Relaxed surfaces of ScNiZn (Cmcm)

Miller indices refer to the conventional cell with roughly a = 4.0 Å, b = 9.1 Å, c = 5.1 Å. A slab's termination, or an adsorbate's site, needn't be the most stable one. Unless it was free, the lattice is the bulk crystal's, which may come from another functional.

A (130) slab (10 Ni, 10 Sc and 10 Zn atoms), relaxed in r2SCAN:
30
Lattice="5.0817 0 0 0 7.5238 0 0 0 25.5866" pbc="T T F"
Sc 1.27 1.7 7.796
Ni 1.27 4.412 7.766
Zn 2.562 6.542 7.992
Zn 5.06 6.542 7.992
Sc 3.811 3.82 8.34
Ni 3.811 1.09 8.573
Ni 1.27 0.193 9.838
Sc 1.27 4.962 10.13
Zn 2.542 2.259 10.393
Zn 5.08 2.259 10.393
Sc 3.811 7.067 10.69
Ni 3.811 4.335 10.948
Ni 1.27 3.381 12.269
Sc 1.27 0.677 12.508
Zn 0 5.497 12.793
Zn 2.541 5.497 12.793
Sc 3.811 2.793 13.079
Ni 3.811 0.089 13.317
Ni 1.27 6.659 14.638
Sc 1.27 3.926 14.896
Zn 0.002 1.21 15.193
Zn 2.539 1.21 15.193
Sc 3.811 6.031 15.457
Ni 3.811 3.277 15.749
Ni 1.27 2.38 17.013
Sc 1.27 7.174 17.246
Zn 0.022 4.452 17.595
Zn 2.519 4.452 17.595
Sc 3.811 1.77 17.791
Ni 3.811 6.582 17.821

A (001) slab (12 Ni, 12 Sc and 12 Zn atoms), relaxed in r2SCAN:
36
Lattice="4.8942 0 0 1.5581 7.3607 0 0 0 30.1452" pbc="T T F"
Zn 0.122 0.064 7.558
Sc 5.597 4.754 8.697
Sc 2.435 1.111 8.751
Ni 4.868 2.142 8.926
Ni 3.129 5.914 8.893
Zn 3.217 3.681 9.88
Zn 6.441 7.348 10.071
Ni 3.325 1.523 11.231
Ni 1.661 5.171 11.208
Sc 0.857 2.611 11.279
Sc 4.066 6.275 11.292
Zn 3.232 3.683 12.51
Zn 6.433 7.352 12.57
Sc 2.394 1.09 13.8
Ni 4.786 2.174 13.805
Sc 5.622 4.759 13.806
Ni 3.125 5.847 13.806
Zn 0.005 0.002 15.085
Zn 3.221 3.678 15.06
Ni 3.334 1.506 16.34
Sc 0.833 2.59 16.345
Ni 1.66 5.194 16.34
Sc 4.056 6.282 16.339
Zn 3.245 3.689 17.575
Zn 6.447 7.358 17.635
Sc 2.369 1.07 18.866
Ni 4.795 2.157 18.915
Sc 5.613 4.766 18.853
Ni 3.123 5.87 18.937
Zn 3.238 3.693 20.074
Zn 0.009 0 20.265
Ni 3.253 1.538 21.22
Ni 1.655 5.127 21.252
Sc 0.791 2.57 21.394
Sc 4.082 6.287 21.448
Zn 3.104 3.617 22.587

A (011) slab (10 Ni, 10 Sc and 10 Zn atoms), relaxed in r2SCAN:
30
Lattice="4.0407 0 0 0 10.2621 0 0 0 25.1482" pbc="T T F"
Ni 0 3.827 7.834
Sc 2.02 9.949 8.042
Zn 2.02 2.576 8.137
Zn 0 7.841 8.204
Sc 2.02 5.502 8.395
Ni 0 1.252 8.837
Ni 2.02 7.808 9.635
Sc 0 3.565 10.206
Zn 2.02 1.316 10.371
Zn 0 6.473 10.356
Sc 0 9.403 10.555
Ni 2.02 5.181 11.07
Ni 0 1.424 11.889
Sc 2.02 7.447 12.371
Zn 2.02 0.098 12.574
Zn 0 5.229 12.574
Sc 2.02 3.011 12.778
Ni 0 9.034 13.259
Ni 2.02 5.277 14.078
Sc 0 1.055 14.593
Zn 0 3.985 14.793
Zn 2.02 9.142 14.777
Sc 0 6.893 14.942
Ni 2.02 2.65 15.513
Ni 0 9.207 16.311
Sc 2.02 4.956 16.754
Zn 0 2.617 16.944
Zn 2.02 7.883 17.011
Sc 2.02 0.509 17.106
Ni 0 6.631 17.315

A (021) slab (20 Ni, 20 Sc and 20 Zn atoms), relaxed in r2SCAN:
60
Lattice="4.0407 0 0 0 13.5197 0 0 0 31.6556" pbc="T T F"
Zn 0 0.15 7.598
Sc 2.02 2.186 8.091
Sc 0 8.784 8.207
Ni 2.02 12.998 8.868
Zn 2.02 4.89 9.029
Zn 0 11.533 9.027
Ni 0 6.254 9.093
Ni 0 3.36 9.338
Ni 2.02 10.034 9.344
Sc 0 0.741 10.245
Sc 2.02 7.489 10.318
Zn 2.02 2.947 10.792
Zn 0 9.698 10.832
Sc 0 5.102 11.343
Sc 2.02 11.837 11.307
Ni 0 2.512 12.216
Ni 2.02 9.277 12.254
Zn 2.02 1.028 12.478
Zn 0 7.795 12.524
Ni 0 13.064 12.676
Ni 2.02 6.304 12.752
Sc 2.02 3.718 13.605
Sc 0 10.481 13.615
Zn 2.02 12.634 14.133
Zn 0 5.886 14.176
Sc 0 1.285 14.674
Sc 2.02 8.047 14.719
Ni 2.02 5.448 15.612
Ni 0 12.212 15.587
Zn 0 3.969 15.828
Zn 2.02 10.729 15.828
Ni 2.02 2.49 16.043
Ni 0 9.246 16.068
Sc 2.02 13.411 16.937
Sc 0 6.653 16.982
Zn 0 2.053 17.479
Zn 2.02 8.824 17.523
Sc 0 10.977 18.041
Sc 2.02 4.22 18.051
Ni 2.02 1.635 18.903
Ni 0 8.394 18.98
Zn 0 0.143 19.132
Zn 2.02 6.91 19.177
Ni 0 5.426 19.439
Ni 2.02 12.181 19.402
Sc 0 2.836 20.312
Sc 2.02 9.621 20.349
Zn 0 11.76 20.824
Zn 2.02 4.991 20.864
Sc 2.02 0.45 21.337
Sc 0 7.197 21.41
Ni 0 4.578 22.318
Ni 2.02 11.424 22.311
Ni 0 1.684 22.563
Zn 2.02 3.048 22.626
Zn 0 9.925 22.628
Ni 2.02 8.46 22.787
Sc 0 12.674 23.449
Sc 2.02 5.753 23.564
Zn 0 7.788 24.057

A (041) slab (24 Ni, 24 Sc and 24 Zn atoms), relaxed in r2SCAN:
72
Lattice="4.0407 0 0 0 22.1962 0 0 0 27.147" pbc="T T F"
Zn 0 0.051 7.563
Sc 2.02 15.649 8.4
Zn 0 19.806 8.37
Sc 0 4.7 8.471
Ni 0 7.488 8.538
Zn 2.02 8.866 8.462
Ni 2.02 18.427 8.459
Ni 2.02 21.284 8.616
Sc 2.02 1.869 8.681
Sc 0 12.765 8.715
Ni 0 10.123 8.95
Zn 0 17.477 9.357
Zn 2.02 6.501 9.452
Ni 2.02 13.668 10.131
Ni 0 2.636 10.18
Sc 0 22.081 10.308
Zn 0 15.155 10.423
Zn 2.02 4.145 10.457
Sc 2.02 10.973 10.456
Sc 2.02 19.434 10.63
Ni 2.02 16.648 10.65
Ni 0 5.628 10.75
Sc 0 8.362 10.786
Zn 2.02 1.835 11.534
Zn 0 12.897 11.574
Sc 0 17.4 12.328
Ni 0 20.197 12.283
Sc 2.02 6.333 12.461
Ni 2.02 9.097 12.455
Zn 2.02 21.679 12.534
Sc 2.02 14.758 12.643
Ni 0 0.957 12.748
Sc 0 3.698 12.693
Zn 0 10.581 12.667
Ni 2.02 12.044 12.848
Zn 2.02 19.327 13.491
Zn 0 8.24 13.656
Ni 0 15.523 14.299
Ni 2.02 4.415 14.399
Sc 2.02 1.674 14.454
Sc 0 12.81 14.504
Zn 2.02 16.986 14.48
Zn 0 5.889 14.613
Ni 0 18.471 14.692
Sc 0 21.235 14.686
Sc 2.02 10.168 14.819
Ni 2.02 7.37 14.864
Zn 0 3.537 15.613
Zn 2.02 14.671 15.573
Sc 2.02 19.205 16.361
Ni 2.02 21.94 16.397
Sc 0 8.133 16.517
Ni 0 10.92 16.497
Zn 0 1.227 16.69
Zn 2.02 12.413 16.724
Sc 0 16.595 16.691
Sc 2.02 5.487 16.839
Ni 2.02 2.735 16.967
Ni 0 13.899 17.016
Zn 0 21.067 17.695
Zn 2.02 10.091 17.79
Ni 2.02 17.444 18.197
Sc 2.02 14.802 18.432
Sc 0 3.503 18.466
Ni 0 6.283 18.531
Ni 2.02 20.08 18.609
Sc 2.02 0.671 18.676
Ni 0 9.141 18.688
Sc 0 11.919 18.747
Zn 0 18.702 18.685
Zn 2.02 7.762 18.776
Zn 2.02 5.321 19.584
